Relaxed structures: Pm-3m BaZrO3(100) on I4/mmm Ba2ZrO4(001)

1 cell of BaZrO3(100) on 1 of Ba2ZrO4(001), with [001] along [010]; the film is strained by −0.3% and −0.3% in the plane and +0.4% along its normal. The learned potential PET-MAD placed the film on the substrate, for up to three pairs of terminations. DFT then relaxed up to 6 Å on each side of the interface, with the rest of the substrate held and the rest of the film rigid, and the same atoms of each slab alone.

The interface (11 Ba, 27 O and 8 Zr atoms), relaxed in r2SCAN+rVV10:
46
Lattice="4.1816 0 0 0 4.1816 0 0 0 51.84" pbc="T T F"
O 4.17 0.004 6.623
Ba 2.094 2.093 6.741
Zr 4.179 0.002 8.687
O 4.175 2.093 8.693
O 2.086 4.179 8.691
Ba 2.088 2.091 10.696
O 4.176 0.008 10.837
O 2.091 2.091 13.3
Ba 0 0 13.437
O 2.091 0 15.419
O 0 2.091 15.419
Zr 2.091 2.091 15.419
Ba 0 0 17.401
O 2.091 2.091 17.538
O 0.007 4.176 20.009
Ba 2.092 2.089 20.162
O 0.007 2.087 22.12
Zr 0.002 4.18 22.098
O 2.097 4.175 22.12
Ba 2.092 2.091 24.238
O 0.007 4.177 24.219
Zr 0.002 0.001 26.315
O 0.005 2.089 26.315
O 2.095 4.176 26.316
Ba 2.092 2.094 28.419
O 0.008 4.179 28.416
Zr 0.003 0.002 30.514
O 0.009 2.092 30.513
O 2.097 4.181 30.513
O 0.005 0.001 32.611
Ba 2.096 2.092 32.611
Zr 0.005 0.001 34.717
O 2.096 0.001 34.717
O 0.005 2.092 34.717
O 0.005 0.001 36.822
Ba 2.096 2.092 36.822
Zr 0.005 0.001 38.927
O 2.096 0.001 38.927
O 0.005 2.092 38.927
Ba 2.096 2.091 40.996
O 0.004 4.181 41.019
O 0.003 2.089 43.147
O 2.095 4.176 43.147
Zr 0.005 0 43.172
Ba 2.103 2.094 45.073
O 4.177 4.177 45.217

The strained slab of Pm-3m BaZrO3(100) alone (5 Ba, 15 O and 5 Zr atoms), relaxed in r2SCAN+rVV10:
25
Lattice="4.1816 0 0 0 4.1816 0 0 0 32" pbc="T T F"
Zr 0.003 0 6.619
O 0.009 2.089 6.591
O 2.1 4.178 6.589
Ba 2.095 2.091 8.533
O 0.008 4.18 8.605
Zr 0.004 0 10.727
O 0.007 2.091 10.721
O 2.097 4.179 10.717
O 0.005 0.001 12.806
Ba 2.096 2.092 12.806
Zr 0.005 0.001 14.911
O 2.096 0.001 14.911
O 0.005 2.092 14.911
O 0.005 0.001 17.016
Ba 2.096 2.092 17.016
Zr 0.005 0.001 19.121
O 2.096 0.001 19.121
O 0.005 2.092 19.121
Ba 2.096 2.091 21.189
O 0.004 4.181 21.213
O 0.003 2.089 23.341
O 2.095 4.176 23.341
Zr 0.005 0 23.366
Ba 2.103 2.094 25.267
O 4.177 4.177 25.411

The interface (11 Ba, 27 O and 8 Zr atoms), relaxed in r2SCAN+rVV10:
46
Lattice="4.1816 0 0 0 4.1816 0 0 0 53.76" pbc="T T F"
O 4.17 0.004 7.417
Ba 2.094 2.093 7.535
Zr 4.179 0.002 9.481
O 4.175 2.093 9.487
O 2.086 4.179 9.485
Ba 2.088 2.091 11.49
O 4.176 0.008 11.632
O 2.091 2.091 14.095
Ba 0 0 14.231
O 2.091 0 16.213
O 0 2.091 16.213
Zr 2.091 2.091 16.213
Ba 0 0 18.196
O 2.091 2.091 18.332
O 4.181 4.177 20.808
Ba 2.092 2.087 20.939
O 0.002 2.087 22.922
Zr 0 4.179 22.922
O 2.092 4.174 22.92
Ba 2.093 2.087 24.893
O 4.178 4.181 25.037
O 2.089 2.083 27.502
Ba 4.179 4.174 27.659
Zr 2.089 2.083 29.594
O 4.178 2.08 29.618
O 2.087 4.173 29.616
O 2.09 2.083 31.716
Ba 4.177 4.177 31.733
Zr 2.088 2.086 33.81
O 4.179 2.086 33.81
O 2.088 4.177 33.81
O 2.088 2.086 35.916
Ba 4.179 4.177 35.916
Zr 2.088 2.086 38.021
O 4.179 2.086 38.021
O 2.088 4.177 38.021
O 2.088 2.086 40.126
Ba 4.179 4.177 40.126
Zr 2.085 2.085 42.205
O 4.18 2.085 42.214
O 2.092 4.176 42.212
O 2.091 2.084 44.327
Ba 4.176 4.175 44.4
O 0 2.082 46.343
Zr 2.084 2.085 46.314
O 2.093 4.174 46.342

The strained slab of Pm-3m BaZrO3(100) alone (5 Ba, 15 O and 5 Zr atoms), relaxed in r2SCAN+rVV10:
25
Lattice="4.1816 0 0 0 4.1816 0 0 0 32" pbc="T T F"
O 2.087 2.085 6.591
Ba 4.179 4.177 6.733
Zr 2.087 2.085 8.636
O 4.178 2.083 8.665
O 2.088 4.175 8.665
O 2.088 2.085 10.784
Ba 4.178 4.177 10.811
Zr 2.088 2.086 12.879
O 4.179 2.086 12.879
O 2.088 4.177 12.879
O 2.088 2.086 14.984
Ba 4.179 4.177 14.984
Zr 2.088 2.086 17.089
O 4.179 2.086 17.089
O 2.088 4.177 17.089
O 2.088 2.086 19.194
Ba 4.179 4.177 19.194
Zr 2.085 2.085 21.273
O 4.18 2.085 21.282
O 2.092 4.176 21.28
O 2.091 2.084 23.396
Ba 4.176 4.175 23.468
O 0 2.082 25.411
Zr 2.084 2.085 25.382
O 2.093 4.174 25.41
